Relaxed structures from a DFT study of a free-standing (110) film of 8 cation layers cut from polar orthorhombic (Pmn21) HfO2; indexed on a 3.4 × 5.1 × 3.8 Å cell, bare

They can include metastable forms, forms that only their symmetry keeps from distorting, and reference structures, such as a clean host or a free molecule. Many lattices were held, and may come from another functional. Learned potentials proposed many of the starting structures, and made any amorphous part.

A film (32 Hf and 64 O atoms), relaxed in r2SCAN+rVV10:
96
Lattice="7.2299 0 0 3.2622 6.4521 0 0 0 35.6" pbc="T T F"
O 3.658 0.751 6.999
O 8.904 3.977 6.999
O 0.017 0.027 7.283
O 5.263 3.253 7.283
Hf 5.459 1.132 7.835
Hf 3.475 4.358 7.835
Hf 1.873 0.974 7.97
Hf 7.119 4.2 7.97
O 7.439 2.256 8.475
O 5.455 5.482 8.475
O 3.032 2.524 8.813
O 8.278 5.75 8.813
O 5.338 1.682 9.796
O 3.354 4.908 9.796
O 1.613 0.885 10.138
O 6.859 4.111 10.138
Hf 3.467 2.032 10.748
Hf 7.184 2.064 10.664
Hf 5.2 5.29 10.664
Hf 8.713 5.258 10.748
O 3.776 0.017 11.274
O 1.792 3.243 11.274
O 6.649 0.249 11.606
O 4.665 3.475 11.606
O 6.948 2.662 12.636
O 4.964 5.888 12.636
O 3.2 1.893 12.996
O 8.446 5.119 12.996
Hf 8.776 3.072 13.508
Hf 6.792 6.298 13.508
Hf 5.073 3.012 13.584
Hf 10.319 6.238 13.584
O 5.386 1.012 14.102
O 3.402 4.238 14.102
O 1.019 1.234 14.448
O 6.265 4.46 14.448
O 3.31 0.42 15.481
O 8.557 3.646 15.481
O 4.802 2.876 15.825
O 10.048 6.102 15.825
Hf 5.139 0.832 16.345
Hf 3.155 4.058 16.345
Hf 1.431 0.776 16.419
Hf 6.678 4.002 16.419
O 6.989 1.999 16.938
O 5.005 5.225 16.938
O 2.624 2.221 17.285
O 7.87 5.447 17.285
O 4.915 1.407 18.315
O 2.931 4.633 18.315
O 1.16 0.638 18.662
O 6.406 3.864 18.662
Hf 6.742 1.82 19.182
Hf 4.758 5.046 19.182
Hf 3.036 1.763 19.256
Hf 8.282 4.989 19.256
O 8.593 2.986 19.775
O 6.609 6.212 19.775
O 4.228 3.209 20.12
O 9.474 6.435 20.12
O 6.519 2.395 21.153
O 4.536 5.621 21.153
O 2.763 1.624 21.499
O 8.01 4.85 21.499
Hf 8.349 2.806 22.016
Hf 6.365 6.032 22.016
Hf 4.641 2.754 22.093
Hf 9.887 5.98 22.093
O 4.948 0.747 22.605
O 2.964 3.973 22.605
O 0.586 0.975 22.964
O 5.832 4.201 22.964
O 2.874 0.152 23.994
O 8.12 3.378 23.994
O 4.378 2.612 24.327
O 9.624 5.838 24.327
Hf 1.013 0.494 24.937
Hf 4.703 0.571 24.853
Hf 6.259 3.72 24.937
Hf 2.719 3.797 24.853
O 6.562 1.708 25.464
O 4.579 4.934 25.464
O 2.187 1.969 25.804
O 7.433 5.196 25.804
O 4.459 1.181 26.788
O 2.475 4.407 26.788
O 0.726 0.353 27.126
O 5.972 3.579 27.126
Hf 6.365 1.517 27.631
Hf 4.382 4.743 27.631
Hf 2.622 1.614 27.766
Hf 7.868 4.84 27.766
O 8.048 2.745 28.318
O 6.064 5.971 28.318
O 3.776 3.049 28.601
O 9.022 6.275 28.601

A film (32 Hf and 64 O atoms), relaxed in r2SCAN+rVV10:
96
Lattice="7.2299 0 0 3.2622 6.4521 0 0 0 35.8" pbc="T T F"
O 3.664 0.751 7.012
O 8.91 3.977 7.012
O 0.022 0.028 7.302
O 5.268 3.254 7.302
Hf 5.464 1.133 7.852
Hf 3.48 4.359 7.852
Hf 1.879 0.974 7.985
Hf 7.125 4.2 7.985
O 7.445 2.257 8.491
O 5.462 5.483 8.491
O 3.038 2.523 8.829
O 8.284 5.749 8.829
O 5.343 1.681 9.814
O 3.359 4.907 9.814
O 1.618 0.885 10.154
O 6.864 4.111 10.154
Hf 7.189 2.064 10.682
Hf 5.205 5.29 10.682
Hf 3.472 2.032 10.765
Hf 8.718 5.258 10.765
O 3.781 0.017 11.292
O 1.797 3.243 11.292
O 6.654 0.248 11.625
O 4.671 3.474 11.625
O 6.953 2.66 12.655
O 4.969 5.887 12.655
O 3.204 1.892 13.014
O 8.45 5.118 13.014
Hf 8.781 3.072 13.527
Hf 6.797 6.298 13.528
Hf 5.078 3.012 13.603
Hf 10.324 6.238 13.603
O 5.39 1.011 14.122
O 3.406 4.237 14.122
O 1.024 1.232 14.468
O 6.269 4.459 14.468
O 3.315 0.417 15.501
O 8.56 3.645 15.5
O 4.806 2.875 15.846
O 10.051 6.101 15.846
Hf 1.435 0.775 16.44
Hf 5.142 0.831 16.368
Hf 6.681 4.001 16.44
Hf 3.158 4.057 16.366
O 6.993 1.997 16.961
O 5.008 5.224 16.959
O 2.628 2.219 17.306
O 7.875 5.445 17.309
O 4.918 1.405 18.339
O 2.935 4.631 18.337
O 1.165 0.636 18.688
O 6.407 3.863 18.681
Hf 6.746 1.82 19.207
Hf 4.762 5.043 19.203
Hf 3.038 1.76 19.279
Hf 8.286 4.988 19.279
O 8.596 2.986 19.795
O 6.613 6.206 19.802
O 4.228 3.207 20.146
O 9.481 6.432 20.144
O 6.518 2.413 21.169
O 4.541 5.6 21.181
O 2.764 1.621 21.511
O 8.017 4.848 21.536
Hf 8.353 2.796 22.046
Hf 6.365 6.032 22.039
Hf 4.644 2.765 22.117
Hf 9.892 5.965 22.116
O 4.954 0.754 22.625
O 2.967 3.962 22.646
O 0.565 0.971 22.969
O 5.849 4.199 23.004
O 2.854 0.218 23.99
O 8.148 3.304 24.042
O 9.641 5.839 24.341
O 4.373 2.613 24.391
Hf 4.721 0.573 24.842
Hf 2.708 3.806 24.913
Hf 1.023 0.517 24.958
Hf 6.265 3.696 24.973
O 6.549 1.71 25.5
O 4.581 4.927 25.492
O 7.425 5.205 25.688
O 2.251 1.966 25.892
O 4.542 0.857 26.899
O 2.426 4.472 26.851
O 0.707 0.323 27.091
O 6.061 3.625 27.165
Hf 4.4 4.742 27.637
Hf 6.449 1.556 27.719
Hf 7.866 5.291 27.7
Hf 2.534 1.636 27.867
O 6 6.013 28.409
O 8.078 2.53 28.508
O 3.853 2.997 28.524
O 9.138 6.373 28.788

A film (32 Hf and 64 O atoms), relaxed in r2SCAN+rVV10:
96
Lattice="7.2299 0 0 3.2622 6.4521 0 0 0 35.9" pbc="T T F"
O 8.765 3.924 6.985
O 3.67 0.664 7.248
O 5.44 3.136 7.266
O 7.24 0.109 7.363
Hf 5.48 1.227 7.906
Hf 1.866 0.964 8.136
Hf 7.047 4.15 8.053
Hf 3.075 4.57 8.073
O 5.375 5.43 8.609
O 7.476 2.265 8.681
O 2.997 2.603 8.922
O 8.532 5.535 8.873
O 5.313 1.628 9.881
O 3.35 4.925 10.085
O 1.619 0.886 10.282
O 6.864 4.129 10.272
Hf 7.16 2.071 10.814
Hf 5.221 5.279 10.801
Hf 3.465 2.05 10.86
Hf 8.704 5.247 10.931
O 3.778 0.026 11.383
O 1.784 3.233 11.432
O 4.72 3.422 11.73
O 6.601 0.301 11.783
O 6.961 2.684 12.803
O 4.958 5.877 12.769
O 3.208 1.89 13.126
O 8.437 5.121 13.148
Hf 5.08 3.01 13.727
Hf 1.558 3.066 13.657
Hf 10.319 6.244 13.733
Hf 6.782 6.306 13.655
O 3.401 4.235 14.237
O 5.388 1.016 14.261
O 1.034 1.224 14.591
O 6.251 4.473 14.603
O 3.312 0.425 15.626
O 8.557 3.643 15.628
O 4.8 2.879 15.977
O 10.052 6.101 15.971
Hf 5.14 0.833 16.493
Hf 3.154 4.059 16.495
Hf 1.433 0.776 16.57
Hf 6.676 4.004 16.566
O 6.988 1.998 17.083
O 5.006 5.227 17.092
O 2.625 2.22 17.437
O 7.87 5.448 17.432
O 4.916 1.408 18.465
O 2.93 4.632 18.465
O 1.157 0.639 18.81
O 6.408 3.864 18.815
Hf 6.742 1.819 19.33
Hf 4.758 5.049 19.334
Hf 3.036 1.764 19.407
Hf 8.28 4.988 19.405
O 8.593 2.983 19.93
O 6.608 6.214 19.922
O 4.231 3.209 20.272
O 9.47 6.434 20.272
O 6.521 2.376 21.309
O 4.531 5.641 21.297
O 8.006 4.85 21.639
O 2.767 1.624 21.664
Hf 4.642 2.741 22.243
Hf 8.345 2.808 22.167
Hf 6.365 6.024 22.174
Hf 9.886 5.993 22.244
O 4.947 0.737 22.774
O 2.966 3.982 22.752
O 0.599 0.975 23.131
O 5.808 4.199 23.097
O 8.096 3.446 24.117
O 2.898 0.079 24.169
O 4.391 2.615 24.468
O 9.616 5.841 24.518
Hf 4.689 0.582 25.041
Hf 2.734 3.801 24.969
Hf 1.015 0.471 25.099
Hf 6.266 3.745 25.086
O 6.561 1.702 25.619
O 4.561 4.938 25.628
O 2.175 1.981 25.814
O 7.493 5.194 26.02
O 4.406 1.248 26.978
O 2.555 4.084 27.027
O 5.95 3.55 27.219
O 0.813 0.402 27.291
Hf 6.38 1.517 27.763
Hf 2.616 2.067 27.826
Hf 4.462 4.784 27.847
Hf 7.777 4.863 27.994
O 7.98 2.788 28.538
O 6.092 5.756 28.637
O 9.096 6.224 28.65
O 3.888 3.149 28.915
